Relaxed structures: amorphous SiO2/HfO2 with an oxide layer of 50% C and 50% Cs

Each slab has the added oxide between SiO2 below and HfO2 above. Learned potentials melted, quenched and relaxed it. DFT then relaxed only its middle, for up to 12 steps.

A slab (C4Cs4Hf24O106Si24), relaxed in r2SCAN:
162
Lattice="10.5 0 0 0 10.5 0 0 0 30" pbc="T T F"
O 6.674 5.241 5.021
O 9.338 4.465 5.162
O 5.724 2.921 5.265
O 8.583 6.984 5.251
O 5.652 0.36 5.395
O 0.932 2.723 5.538
O 3.814 4.537 5.476
O 0.122 8.522 5.493
O 7.84 9.416 5.489
O 5.369 8.294 5.641
O 1.144 0.239 5.736
Si 5.435 4.437 5.72
Si 8.158 5.497 5.651
O 3.397 1.702 5.828
O 3.029 6.829 5.857
Si 9.041 8.372 5.907
Si 5.002 1.686 6.011
Si 0.051 3.935 6.115
Si 6.322 9.556 6.055
Si 1.845 1.586 6.238
O 1.177 5.092 6.338
Si 1.333 9.261 6.339
Si 2.759 5.348 6.439
O 2.973 9.179 6.382
Si 4.019 7.942 6.473
O 5.596 4.886 7.282
O 8.157 5.403 7.278
O 9.838 3.473 7.51
O 8.956 8.503 7.529
O 5.412 1.902 7.556
O 6.14 9.698 7.673
O 1.737 1.59 7.858
O 4.577 7.365 7.91
O 0.969 8.95 7.896
O 3.217 5.222 8.022
Si 8.679 4.283 8.329
Si 4.744 5.787 8.335
Si 9.995 9.21 8.541
O 9.903 0.354 8.591
O 7.448 3.324 8.787
Si 6.172 2.343 8.904
Si 0.733 1.208 9.074
Si 6.008 10.015 9.243
O 6.744 0.946 9.553
O 9.298 5.07 9.567
O 4.969 2.962 9.792
O 5.448 5.711 9.773
O 0.418 2.529 9.899
O 9.761 8.537 9.966
O 6.698 8.788 10.038
O 4.528 10.204 9.964
O 1.453 0.144 10.093
O 0.88 4.861 10.982
Cs 2.618 7.004 11.027
Si 9.654 5.096 11.187
Si 4.292 3.06 11.276
Si 0.913 3.2 11.337
Si 6.198 5.467 11.259
O 2.7 3.213 11.36
O 7.723 5.058 11.464
Si 4.389 0.03 11.582
Si 9.646 8.296 11.556
Si 6.612 8.474 11.635
Si 1.349 0.119 11.715
O 9.827 6.705 11.795
O 4.709 1.593 11.946
O 5.146 4.339 11.929
O 6.009 6.992 11.903
O 9.841 3.644 12.063
O 8.158 8.723 12.144
O 2.893 10.15 12.129
O 0.918 1.589 12.23
O 0.302 9.36 12.163
O 5.564 9.586 12.266
Cs 7.936 1.681 12.638
O 3.185 5.607 13.982
C 3.801 4.76 14.488
O 7.773 4.161 14.599
C 7.669 5.315 14.593
O 7.546 6.466 14.555
O 0.072 5.629 14.788
C 0.528 4.567 14.904
O 0.99 3.51 15.031
O 4.396 3.891 14.974
O 4.787 7.013 16.21
Cs 0.057 8.45 16.404
C 3.592 7.047 16.74
O 3.058 5.896 17.048
O 3.007 8.139 16.983
O 7.752 5.547 17.253
Cs 2.76 1.855 17.538
O 7.442 8.48 17.512
Hf 6.384 6.907 17.57
O 1.417 10.005 18.647
O 4.485 3.855 18.848
O 9.655 3.461 18.949
O 4.639 7.185 18.897
O 9.417 0.222 19.033
O 6.966 0.349 18.993
O 9.574 7.221 18.978
O 4.25 10.329 18.964
Hf 8.594 5.265 19.062
Hf 3.32 5.437 19.127
Hf 2.896 8.883 19.249
Hf 8.191 9.125 19.279
O 1.963 6.998 19.437
O 7.039 6.561 19.55
Hf 8.149 1.93 19.565
O 7.211 3.855 19.613
O 1.816 4.484 19.881
Hf 0.46 0.084 20.415
O 1.437 1.78 20.394
Hf 5.462 0.182 20.472
Hf 0.393 3.409 20.605
Hf 5.412 3.446 20.574
Hf 0.315 7.278 20.575
Hf 5.572 7.315 20.705
O 6.747 8.964 20.676
O 6.71 1.84 20.928
O 1.573 8.954 20.916
O 4.252 1.862 21.037
O 4.46 5.429 20.978
O 9.697 5.406 20.958
O 4.217 8.815 21.046
O 9.491 8.88 20.986
O 9.431 1.837 21.091
O 0.175 0.119 22.708
O 5.423 0.111 22.704
O 0.169 3.628 22.705
O 5.418 3.614 22.699
O 0.177 7.133 22.716
O 5.425 7.109 22.707
O 2.894 0.117 22.901
O 8.144 0.118 22.904
O 2.888 3.617 22.892
O 8.141 3.623 22.899
O 2.895 7.12 22.904
O 8.147 7.122 22.911
Hf 4.005 1.868 23.181
Hf 9.254 1.872 23.185
Hf 4.008 5.366 23.182
Hf 9.259 5.372 23.195
Hf 4.01 8.867 23.187
Hf 9.263 8.872 23.199
Hf 1.421 0.121 24.293
Hf 6.67 0.115 24.292
Hf 1.421 3.62 24.288
Hf 6.666 3.616 24.287
Hf 1.426 7.122 24.299
Hf 6.672 7.114 24.295
O 0.12 1.879 24.659
O 2.564 1.871 24.711
O 5.369 1.867 24.658
O 7.811 1.868 24.71
O 0.128 5.376 24.669
O 2.57 5.366 24.71
O 5.373 5.359 24.661
O 7.816 5.365 24.72
O 0.126 8.88 24.68
O 2.57 8.872 24.716
O 5.375 8.864 24.665
O 7.816 8.868 24.722

A slab (C4Cs4Hf24O106Si24), relaxed in r2SCAN:
162
Lattice="10.5 0 0 0 10.5 0 0 0 30" pbc="T T F"
O 9.456 5.36 5.06
O 6.75 5.894 5.081
O 4.896 7.964 5.056
O 4.37 0.25 5.356
O 1.628 4.806 5.442
O 0.571 7.324 5.356
O 4.18 5.397 5.514
O 2.514 9.02 5.457
Si 5.356 6.507 5.675
O 6.089 2.103 5.823
O 3.513 2.834 5.801
Si 0.357 5.767 5.795
Si 4.083 9.208 5.78
O 0.042 10.028 5.81
Si 8.049 5.33 5.887
Si 1.043 8.726 6.017
Si 3.06 4.377 6.115
Si 4.574 1.642 6.174
O 7.927 3.803 6.395
O 8.487 1.21 6.592
Si 7.349 2.369 6.803
Si 9.803 0.37 7.014
O 8.207 6.273 7.207
O 5.62 6.753 7.257
O 0.142 5.611 7.416
O 4.476 9.098 7.361
O 1.114 8.47 7.609
O 0.369 1.413 7.719
O 2.906 4.525 7.738
O 4.504 1.344 7.779
O 9.441 9.755 8.143
Si 4.758 7.742 8.195
O 6.78 2.412 8.339
Si 9.351 6.058 8.321
O 3.315 7.041 8.361
Si 0.017 8.71 8.767
Si 2.947 5.592 8.947
Si 5.492 1.668 9.028
O 9.669 7.402 9.147
Si 0.365 1.777 9.293
O 8.873 5.016 9.463
O 0.312 3.36 9.642
O 5.502 7.946 9.605
O 1.611 5.85 9.836
O 6.118 0.412 9.871
O 9.529 1.153 9.985
O 4.106 5.175 10.001
O 0.886 9.158 10.04
O 1.66 1.215 10.084
O 4.625 2.472 10.132
Si 9.717 4.163 10.539
O 3.405 8.512 10.985
Si 4.972 8.104 11.128
Si 1.841 8.806 11.293
O 8.748 3.163 11.386
Si 1.341 5.952 11.444
Si 6.381 0.245 11.474
Si 9.152 1.576 11.526
O 10.473 5.109 11.644
Si 4.182 5.301 11.617
Si 1.637 1.15 11.717
Si 4.417 2.437 11.765
O 7.933 0.554 11.897
O 5.035 6.672 11.939
O 5.918 9.214 11.855
O 1.164 7.486 11.953
O 2.874 2.089 12.158
O 4.825 3.954 12.234
O 2.663 5.396 12.192
O 1.848 10.117 12.236
O 5.436 1.29 12.278
O 0.132 1.519 12.262
Cs 8.151 5.267 13.915
O 8.556 2.113 14.132
O 3.796 2.654 14.799
Cs 0.003 9.939 14.934
O 3.748 0.436 15.224
C 3.296 1.679 15.344
C 8.439 2.301 15.362
O 0.04 5.337 15.358
O 7.729 3.285 15.869
Cs 6.646 10.142 15.869
Cs 4.419 5.394 15.992
O 2.261 1.7 16.189
C 0.494 4.627 16.244
O 8.956 1.542 16.284
O 1.742 4.453 16.528
O 1.737 8.721 16.875
O 10.252 3.858 17.056
Hf 3.044 10.207 17.103
O 9.109 8.771 17.23
O 4.544 8.864 17.18
Hf 8.373 3.012 17.934
Hf 1.481 2.889 18.041
O 6.58 4.097 18.156
O 4.288 0.963 18.277
O 0.02 6.448 18.408
C 9.115 9.098 18.405
O 1.768 0.748 18.459
O 3.426 3.565 18.481
O 3.255 6.512 18.512
O 6.446 6.831 18.485
O 7.023 1.582 18.558
Hf 1.509 7.681 18.559
O 10.127 2.071 18.718
Hf 5.232 2.782 18.895
Hf 4.857 7.907 18.93
O 10.287 9.213 19.106
O 8.06 9.415 19.082
O 2.852 9.066 19.39
O 8.658 4.268 19.532
O 1.347 4.154 19.681
Hf 6.852 5.514 19.898
Hf 0.038 0.625 19.983
O 5.325 9.517 20.047
Hf 3.452 0.318 20.061
Hf 6.914 0.265 20.122
Hf 3.24 5.166 20.065
Hf 10.221 5.476 20.078
O 5.13 4.221 20.285
O 5.194 1.524 20.586
O 1.607 6.63 20.558
O 8.55 6.58 20.613
O 4.978 6.662 20.6
O 8.683 1.148 20.655
O 1.745 1.376 20.705
O 3.381 0.207 22.233
O 6.891 0.207 22.234
O 10.382 0.206 22.237
O 3.381 5.458 22.233
O 6.888 5.458 22.235
O 10.381 5.455 22.236
O 3.38 2.731 22.425
O 6.883 2.732 22.427
O 10.38 2.73 22.433
O 3.382 7.982 22.425
O 6.885 7.982 22.428
O 10.383 7.981 22.43
Hf 1.63 1.616 22.719
Hf 5.133 1.618 22.716
Hf 8.631 1.615 22.722
Hf 1.632 6.867 22.718
Hf 5.133 6.868 22.716
Hf 8.634 6.865 22.72
Hf 3.382 4.202 23.814
Hf 6.883 4.202 23.817
Hf 10.381 4.201 23.82
Hf 3.384 9.452 23.815
Hf 6.886 9.452 23.817
Hf 10.384 9.451 23.82
O 1.633 0.244 24.192
O 5.134 0.244 24.185
O 8.633 0.242 24.195
O 1.633 3.053 24.244
O 5.13 3.054 24.241
O 8.629 3.051 24.247
O 1.63 5.494 24.191
O 5.131 5.494 24.186
O 8.632 5.492 24.194
O 1.635 8.303 24.243
O 5.133 8.304 24.242
O 8.634 8.301 24.246

A slab (C4Cs4Hf24O106Si24), relaxed in r2SCAN:
162
Lattice="10.5 0 0 0 10.5 0 0 0 30" pbc="T T F"
O 3.771 7.743 5.082
O 9.585 5.311 5.185
O 9.465 2.635 5.308
O 9.933 0.17 5.36
O 1.26 6.575 5.359
O 5.697 9.625 5.362
O 1.648 9.165 5.46
O 7.476 1.032 5.723
O 9.752 8.157 5.738
Si 2.315 7.725 5.778
Si 10.224 6.617 5.923
O 6.062 6.858 5.853
Si 5.131 8.196 5.869
Si 9.016 1.282 6.076
O 4.958 1.707 6.059
Si 9.757 3.975 6.114
Si 0.182 9.459 6.076
Si 6.038 0.501 6.185
O 5.662 4.224 6.427
O 0.708 3.971 6.831
Si 4.71 3.021 6.997
O 3.136 3.356 7.025
Si 5.891 5.716 7.027
O 8.655 4.036 7.302
O 2.402 7.455 7.388
O 4.741 8.423 7.44
O 9.818 6.382 7.495
O 6.136 0.165 7.745
O 9.345 1.273 7.697
O 0.458 9.829 7.652
Si 1.774 3.389 7.896
O 4.539 5.926 7.919
O 7.151 5.95 8.016
Si 8.667 5.42 8.136
Si 3.788 7.325 8.195
O 1.317 1.88 8.327
Si 0.189 0.711 8.485
O 5.104 2.772 8.541
O 1.799 4.371 9.226
Si 5.796 10.232 9.246
O 4.173 10.151 9.428
O 9.056 5.016 9.62
O 3.6 7.675 9.744
O 6.599 8.894 9.739
O 10.424 0.491 10.041
Si 5.47 2.435 10.082
O 6.199 0.984 10.201
Si 3.374 9.148 10.412
O 1.793 9.284 10.482
O 6.525 3.481 10.702
O 5.789 6.531 10.714
Si 1.754 4.829 10.798
O 4.029 2.426 10.87
O 8.44 7.232 10.854
Si 6.878 7.747 10.865
Si 9.205 5.768 11.019
O 3.226 5.467 11.184
O 0.381 5.701 11.239
Si 0.799 10.333 11.27
O 1.72 3.504 11.743
O 1.926 0.949 11.774
Si 4.689 5.916 11.777
Si 2.77 2.276 11.856
O 4.05 9.324 11.881
O 8.297 4.986 12.114
Si 6.945 3.96 12.229
O 6.515 8.402 12.322
O 10.455 9.738 12.419
O 5.545 4.809 12.603
O 4.348 7.035 12.916
Si 4.994 8.56 12.977
O 3.52 2.32 13.349
O 7.298 2.917 13.322
Cs 7.948 0.193 13.466
Cs 1.524 8.086 14.047
O 5.07 9.086 14.448
C 3.292 2.689 14.558
O 2.111 2.885 15.043
Cs 9.577 3.415 15.001
O 4.273 2.891 15.347
Cs 6.112 6.276 15.346
O 10.253 9.907 15.342
O 3.289 0.06 15.645
C 4.323 10.27 16.076
C 10.214 10.326 16.488
O 5.231 10.199 16.847
O 9.088 0.329 16.98
Hf 2.987 3.411 17.01
O 7.9 4.945 17.066
O 0.773 10.326 17.256
O 1.58 4.684 17.357
O 4.405 4.606 17.51
O 8.438 3.031 18.026
C 7.829 4.152 17.985
O 3.044 2.063 18.543
O 6.204 7.196 18.613
O 0.169 7.449 18.617
Hf 8.51 0.947 18.787
O 6.443 1.707 18.794
O 10.487 1.891 18.861
O 3.245 9.875 18.903
Hf 1.137 5.782 18.988
O 3.173 6.728 18.971
O 7.017 4.448 19.056
Hf 4.966 5.751 19.051
Hf 5.127 0.161 19.2
Hf 1.324 0.317 19.173
O 7.068 9.86 19.305
O 9.955 4.852 19.634
O 9.801 10.076 19.632
Hf 6.537 2.93 20.342
O 1.788 4.189 20.25
Hf 6.667 8.103 20.3
Hf 3.208 2.891 20.433
Hf 10.393 3.15 20.37
O 4.836 4.114 20.355
Hf 10.26 8.232 20.356
Hf 3.168 8.256 20.356
O 4.969 9.31 20.637
O 1.498 9.395 20.608
O 8.448 2.068 20.71
O 4.918 1.547 20.801
O 8.461 7.33 20.834
O 1.561 1.639 20.867
O 5.011 6.825 20.891
O 1.414 6.9 20.883
O 3.221 2.857 22.504
O 6.72 2.858 22.507
O 10.215 2.858 22.51
O 3.222 8.11 22.52
O 6.724 8.112 22.521
O 10.22 8.109 22.52
O 3.22 0.33 22.707
O 6.72 0.331 22.715
O 10.22 0.331 22.707
O 3.221 5.583 22.703
O 6.721 5.585 22.709
O 10.222 5.583 22.708
Hf 1.47 1.447 22.99
Hf 4.97 1.446 22.992
Hf 8.469 1.449 22.996
Hf 1.472 6.7 23.001
Hf 4.971 6.701 23
Hf 8.472 6.701 23.002
Hf 3.22 4.11 24.089
Hf 6.718 4.11 24.092
Hf 10.22 4.112 24.094
Hf 3.22 9.364 24.104
Hf 6.72 9.363 24.107
Hf 10.22 9.365 24.103
O 1.47 0.014 24.525
O 4.967 0.011 24.528
O 8.471 0.013 24.529
O 1.471 2.818 24.459
O 4.969 2.816 24.461
O 8.466 2.818 24.467
O 1.472 5.259 24.522
O 4.968 5.257 24.521
O 8.47 5.258 24.522
O 1.47 8.071 24.474
O 4.972 8.068 24.476
O 8.473 8.07 24.477

A slab (C4Cs4Hf24O106Si24), relaxed in r2SCAN:
162
Lattice="10.5 0 0 0 10.5 0 0 0 30" pbc="T T F"
O 0.125 0.099 5.032
O 0.422 7.996 5.089
O 2.744 9.601 5.239
O 8.546 9.056 5.335
O 8.246 1.367 5.456
Si 1.164 9.407 5.497
O 7.656 3.997 5.641
O 8.871 6.288 5.599
Si 9.131 0.048 5.738
Si 9.46 7.758 5.819
O 4.395 0.877 6.189
O 6.388 6.367 6.176
O 4.925 8.612 6.253
Si 7.792 2.586 6.446
Si 7.702 5.45 6.375
Si 3.871 9.848 6.423
O 3.899 6.18 6.896
Si 5.206 7.167 6.936
O 3.931 3.467 7
O 6.352 2.299 7.099
O 1.158 9.436 7.109
Si 4.771 2.083 7.232
O 9.299 10.493 7.368
O 9.624 7.905 7.455
O 8.867 2.793 7.657
Si 3.706 4.853 7.832
Si 10.282 9.322 7.915
O 7.91 5.144 7.981
O 3.472 9.816 8.011
O 2.251 5.004 8.53
O 5.641 7.363 8.501
O 4.45 1.598 8.745
Si 8.786 3.986 8.768
O 10.221 4.659 9.13
O 4.806 4.983 9.066
O 10.465 9.677 9.44
Si 3.648 0.083 9.481
Si 1.163 5.169 9.639
Si 5.177 6.432 9.744
O 1.226 6.716 10.081
O 2.627 9.127 10.076
O 8.143 3.581 10.214
O 0.114 1.87 10.401
Si 10.112 0.314 10.491
O 4.874 10.162 10.539
O 2.623 0.959 10.563
O 3.847 6.848 10.603
O 8.514 0.435 10.702
O 1.74 4.093 10.744
Si 2.433 7.691 10.656
O 6.391 6.343 10.807
Si 0.773 2.989 11.4
Si 8.559 3.716 11.785
O 0.198 10.112 11.807
O 10.134 3.976 12.002
Si 5.119 0.067 12.074
O 6.39 1.03 12.124
Si 7.947 0.828 12.159
Si 2.523 0.932 12.191
O 1.868 7.839 12.213
Si 7.118 6.414 12.252
O 8.273 7.593 12.29
Cs 4.244 4.235 12.538
O 7.748 4.918 12.478
O 1.579 2.208 12.574
O 8.419 2.316 12.617
O 4.043 1.158 12.691
Si 1.039 9.106 12.749
O 5.256 9.332 13.098
O 2.124 10.21 13.246
O 8.377 10.19 13.225
O 6.06 6.642 13.441
Si 8.744 8.615 13.491
O 10.369 8.552 13.762
Hf 5.9 8.267 14.62
O 7.919 8.214 14.807
O 1.78 3.814 15.294
Cs 9.748 2.376 15.719
O 3.831 4.647 15.668
O 6.15 10.181 15.652
C 2.524 4.562 15.904
O 4.665 7.585 15.988
Cs 3.904 1.595 16.104
Cs 10.19 8.422 16.845
C 6.644 10.219 16.824
O 2.172 5.387 16.884
O 9.166 5.117 17.018
Hf 4.228 6.093 17.132
O 1.626 0.238 17.224
O 6.886 0.866 17.361
O 6.873 9.117 17.451
O 5.841 5.314 17.821
C 10.056 5.054 17.852
O 0.224 3.967 18.178
C 1.935 10.415 18.389
O 10.487 6.134 18.549
O 3.216 10.329 18.747
O 3.186 6.479 18.899
O 2.99 3.484 18.991
O 8.322 3.193 19.104
Hf 1.765 4.989 19.255
O 7.89 6.732 19.284
O 1.075 10.087 19.274
O 8.605 10.223 19.261
Hf 7.272 1.422 19.399
Hf 6.942 4.778 19.401
Hf 7.152 8.651 19.508
O 5.813 2.839 19.593
O 5.306 8.102 19.954
O 5.991 10.484 20.03
Hf 4.137 3.294 20.589
O 5.399 5.137 20.63
Hf 9.513 6.634 20.649
Hf 4.093 10.098 20.578
O 0.231 1.56 20.746
Hf 9.637 3.158 20.74
O 0.27 4.893 20.729
Hf 4.106 6.739 20.709
O 0.144 8.199 20.662
Hf 10.035 10.139 20.683
O 3.418 1.441 21.093
O 8.188 4.895 21.146
O 2.874 4.996 21.106
O 8.151 1.576 21.188
O 3.054 8.462 21.189
O 8.166 8.455 21.206
O 4.158 3.21 22.796
O 9.409 3.207 22.804
O 4.158 6.703 22.793
O 9.411 6.701 22.803
O 4.158 10.203 22.791
O 9.41 10.204 22.802
O 1.629 3.207 22.983
O 6.884 3.205 22.993
O 1.628 6.7 22.989
O 6.882 6.704 22.995
O 1.631 10.203 22.989
O 6.883 10.204 22.992
Hf 2.747 1.456 23.271
Hf 8 1.454 23.283
Hf 2.749 4.954 23.275
Hf 8 4.956 23.287
Hf 2.746 8.452 23.273
Hf 7.998 8.454 23.285
Hf 0.166 3.203 24.384
Hf 5.412 3.204 24.38
Hf 0.164 6.701 24.387
Hf 5.408 6.704 24.381
Hf 0.166 10.202 24.384
Hf 5.408 10.203 24.377
O 4.115 1.455 24.745
O 4.115 8.455 24.746
O 1.313 1.456 24.8
O 6.557 1.454 24.804
O 9.37 1.454 24.758
O 1.312 4.949 24.807
O 4.114 4.963 24.754
O 6.556 4.952 24.808
O 9.368 4.96 24.763
O 1.313 8.451 24.806
O 6.557 8.454 24.809
O 9.371 8.456 24.756

A slab (C4Cs4Hf24O106Si24), relaxed in r2SCAN:
162
Lattice="10.5 0 0 0 10.5 0 0 0 30" pbc="T T F"
O 7.008 1.477 5.071
O 7.602 4.289 5.104
O 7.91 9.407 5.156
O 3.692 1.853 5.271
O 8.846 6.849 5.329
O 3.615 4.779 5.372
O 2.352 7.379 5.447
O 5.194 10.15 5.475
O 0.074 8.82 5.679
Si 6.789 10.482 5.715
Si 7.038 2.917 5.841
O 2.514 9.981 5.773
Si 9.007 8.393 5.882
Si 3.836 0.393 6.025
Si 3.943 3.288 6.026
Si 7.943 5.652 5.976
Si 2.973 6.073 6.194
Si 1.629 8.667 6.168
O 6.534 6.389 6.289
O 5.534 3.272 6.381
O 1.665 5.462 6.945
O 8.116 2.613 7.007
O 4.109 6.675 7.2
O 2.869 3.189 7.255
O 8.678 5.124 7.34
O 6.96 10.434 7.336
O 8.649 8.45 7.48
O 3.984 0.674 7.631
O 0.127 3.354 7.559
Si 5.672 6.67 7.62
Si 1.584 4.051 7.723
O 1.655 8.47 7.794
Si 9.042 3.619 7.855
O 6.181 8.06 8.316
Si 7.398 9.168 8.256
O 5.913 5.393 8.588
Si 3.628 0.701 9.205
O 1.841 4.315 9.277
O 8.64 3.265 9.38
Si 1.695 8.906 9.354
O 2.175 10.475 9.413
O 7.873 9.754 9.683
O 3.663 2.181 9.907
O 0.23 8.629 10.021
O 4.78 10.362 10.003
O 10.051 5.405 10.084
Si 5.925 5.164 10.181
O 2.733 8.089 10.326
Si 0.843 4.483 10.508
O 5.832 3.584 10.602
O 4.544 5.834 10.716
O 7.296 5.928 10.679
Si 9.096 2.894 10.898
O 0.237 3.022 10.946
Si 4.514 2.781 11.186
Si 8.829 5.673 11.158
Si 8.039 10.352 11.191
O 8.459 1.449 11.262
O 1.749 5.305 11.552
Si 10.305 8.388 11.588
Si 5.028 10.407 11.617
Si 3.365 5.446 11.784
O 8.674 4.177 11.875
O 9.439 7.002 11.897
O 9.239 9.563 11.949
O 6.596 10.071 11.909
Si 2.815 8.235 11.974
O 4.841 1.469 12.09
O 3.733 3.877 12.114
O 3.904 9.427 12.296
O 1.231 8.481 12.411
O 3.341 6.839 12.653
O 5.173 4.277 15.082
Cs 8.158 3.642 15.151
Cs 3.293 1.732 15.252
O 0.402 2.482 15.575
O 3.446 9.188 15.617
O 6.715 1.338 16.217
C 5.043 4.219 16.319
Cs 2.149 6.47 16.283
Cs 7.288 8.725 16.382
C 4.114 9.23 16.675
C 0.346 2.567 16.818
O 3.879 4.259 16.93
O 6.025 4.094 17.168
O 4.499 8.105 17.241
O 4.5 10.379 17.173
C 7.289 1.249 17.318
O 8.499 0.796 17.405
O 0.045 3.73 17.382
O 0.616 1.559 17.599
O 6.663 1.577 18.451
Hf 4.748 4.364 18.947
Hf 9.945 0.516 19.038
O 3.464 5.981 18.991
O 8.742 5.979 19.031
O 0.758 6.06 19.014
O 5.967 6.051 18.985
O 8.748 9.21 19.02
O 0.72 9.31 18.982
O 3.875 2.369 19.074
O 6.063 9.318 19.057
Hf 4.848 0.487 19.232
O 9.144 2.467 19.279
Hf 10.009 4.337 19.282
O 3.503 9.403 19.269
Hf 4.805 7.692 19.391
Hf 10.093 7.665 19.543
O 6.36 3.916 20.233
O 1.102 0.917 20.325
O 1.141 3.967 20.389
Hf 7.56 2.315 20.523
Hf 2.198 5.925 20.544
Hf 7.347 5.861 20.511
Hf 2.482 2.411 20.586
Hf 7.406 9.373 20.575
Hf 2.069 9.519 20.571
O 6.27 0.702 20.763
O 8.857 0.523 20.915
O 6.288 7.628 20.878
O 1.042 7.697 20.938
O 3.571 0.655 21.041
O 3.622 4.23 20.952
O 8.798 4.243 21.029
O 3.557 7.564 21.033
O 8.796 7.618 21.072
O 2.424 2.4 22.68
O 7.674 2.383 22.679
O 2.425 5.894 22.673
O 7.674 5.884 22.674
O 2.424 9.402 22.676
O 7.674 9.387 22.677
O 4.954 2.391 22.872
O 10.204 2.393 22.875
O 4.953 5.891 22.869
O 10.203 5.891 22.875
O 4.953 9.394 22.871
O 10.201 9.396 22.876
Hf 3.837 0.643 23.162
Hf 9.087 0.643 23.163
Hf 3.838 4.142 23.158
Hf 9.089 4.14 23.16
Hf 3.842 7.643 23.154
Hf 9.091 7.64 23.16
Hf 1.174 2.396 24.266
Hf 6.423 2.386 24.263
Hf 1.179 5.894 24.261
Hf 6.426 5.886 24.259
Hf 1.176 9.397 24.263
Hf 6.425 9.387 24.262
O 2.47 0.648 24.636
O 7.718 0.632 24.637
O 2.472 4.149 24.635
O 7.718 4.135 24.631
O 2.475 7.646 24.627
O 7.723 7.631 24.632
O 0.027 0.648 24.692
O 5.276 0.639 24.689
O 0.029 4.146 24.691
O 5.277 4.139 24.686
O 0.034 7.645 24.686
O 5.281 7.64 24.683

A slab (C4Cs4Hf24O106Si24), relaxed in r2SCAN:
162
Lattice="10.5 0 0 0 10.5 0 0 0 30" pbc="T T F"
O 0.666 5.363 5.04
O 9.705 2.914 5.122
O 2.442 7.147 5.41
O 10.183 0.298 5.549
O 4.953 0.424 5.481
O 7.594 1.298 5.56
O 0.193 8.203 5.646
O 2.316 9.972 5.647
Si 9.18 1.547 5.899
Si 10.303 4.247 5.855
O 4.221 5.457 5.888
Si 0.956 6.766 5.863
O 5.508 2.968 6.016
O 4.506 8.368 6.108
Si 0.749 9.684 6.112
Si 6.073 1.426 6.162
O 6.653 5.391 6.153
Si 3.874 9.891 6.183
O 9.153 5.271 6.314
Si 3.725 6.947 6.346
Si 5.353 4.503 6.533
O 0.578 3.699 7.177
Si 7.882 5.614 7.159
O 9.308 1.839 7.497
O 0.909 6.389 7.462
O 6.154 0.969 7.728
O 0.769 9.697 7.745
O 3.804 10.355 7.747
O 7.91 7.113 7.809
O 3.369 6.848 7.942
O 5.13 4.514 8.154
Si 10.492 2.656 8.272
O 7.689 4.542 8.38
Si 2.011 6.292 8.648
Si 4.909 0.551 8.697
O 1.204 1.643 8.65
Si 0.712 0.12 9.054
O 2.254 4.831 9.326
Si 6.293 4.779 9.264
O 9.664 0.09 9.515
O 4.419 1.892 9.468
O 9.855 3.414 9.526
Si 8.039 6.981 9.482
O 6.613 6.261 9.894
O 1.752 7.288 9.9
O 5.086 9.974 9.881
O 9.262 5.999 10.088
O 8.168 8.45 10.098
O 1.575 10.107 10.287
O 5.886 3.852 10.496
Si 8.634 9.946 10.559
O 7.414 0.509 10.679
Si 9.783 4.541 10.658
Si 4.762 2.715 10.816
Si 2.315 4.586 10.947
O 4.061 8.039 11.217
O 3.344 3.385 11.298
Si 2.571 7.414 11.318
O 0.744 4.496 11.386
Si 4.536 9.578 11.351
O 2.806 5.882 11.787
O 8.765 4.149 11.885
Si 1.734 10.024 11.911
O 5.502 1.841 11.968
O 9.279 9.795 12.031
O 3.322 10.429 12.029
Si 6.665 0.689 12.133
O 1.663 8.398 12.239
O 5.804 9.798 12.344
O 9.689 2.197 12.526
O 0.796 0.423 12.816
C 8.982 3.238 12.898
Si 9.542 0.553 13.146
O 7.776 0.864 13.248
Cs 6.643 7.665 13.938
O 8.56 3.47 14.006
Cs 0.069 6.147 14.101
O 3.877 6.958 14.305
O 9.693 0.11 14.704
C 3.28 6.92 15.407
O 2.085 7.482 15.664
Cs 5.899 4.125 15.768
Cs 2.225 0.305 15.912
O 6.887 9.824 15.863
O 8.35 5.906 16.015
O 9.055 7.965 16.433
Hf 8.809 10.092 16.381
O 3.756 6.34 16.466
C 8.291 6.931 16.726
O 0.059 3.078 16.836
O 1.144 5.064 16.939
O 8.093 1.318 17.11
O 4.783 1.791 17.207
Hf 6.016 0.173 17.407
C 0.422 4.153 17.42
Hf 2.099 6.921 17.722
O 7.446 7.027 17.731
O 4.606 9.393 17.812
O 10.186 10.176 17.883
O 1.952 8.849 18.11
Hf 8.978 2.519 18.373
O 7.456 3.745 18.391
O 10.431 4.244 18.637
O 7.34 9.595 18.639
O 3.549 4.097 18.756
O 0.365 6.998 19.011
Hf 4.36 2.266 19.069
O 3.395 7.026 19.219
O 6.063 1.214 19.429
Hf 0.251 9.001 19.374
O 3.227 0.742 19.46
Hf 3.614 9.274 19.507
Hf 7.129 7.718 19.64
O 8.958 1.258 19.874
O 5.827 6.155 19.897
Hf 7.168 4.631 20.1
O 8.479 6.249 20.102
Hf 3.833 5.335 20.211
Hf 7.44 0.206 20.363
Hf 10.423 5.473 20.37
O 5.551 8.92 20.516
O 8.808 8.903 20.513
O 5.351 3.669 20.568
O 9.021 3.839 20.608
O 1.849 5.001 20.648
O 1.82 9.032 20.598
O 0.153 2.031 22.196
O 3.656 2.029 22.191
O 7.154 2.033 22.19
O 0.162 7.282 22.178
O 3.656 7.28 22.189
O 7.155 7.282 22.181
O 0.161 4.556 22.38
O 3.659 4.556 22.381
O 7.159 4.56 22.379
O 0.159 9.811 22.375
O 3.66 9.807 22.387
O 7.157 9.81 22.382
Hf 1.909 3.441 22.674
Hf 5.409 3.442 22.67
Hf 8.908 3.444 22.675
Hf 1.908 8.693 22.666
Hf 5.409 8.694 22.672
Hf 8.908 8.697 22.66
Hf 0.158 0.776 23.776
Hf 3.659 0.779 23.776
Hf 7.159 0.781 23.774
Hf 0.161 6.033 23.764
Hf 3.66 6.027 23.771
Hf 7.16 6.032 23.767
O 5.406 2.074 24.145
O 1.903 7.325 24.141
O 5.412 7.322 24.144
O 8.91 7.328 24.131
O 1.908 2.073 24.15
O 8.902 2.077 24.152
O 1.911 4.883 24.196
O 5.41 4.881 24.195
O 8.91 4.888 24.194
O 1.905 10.131 24.195
O 5.411 10.131 24.203
O 8.911 10.133 24.192
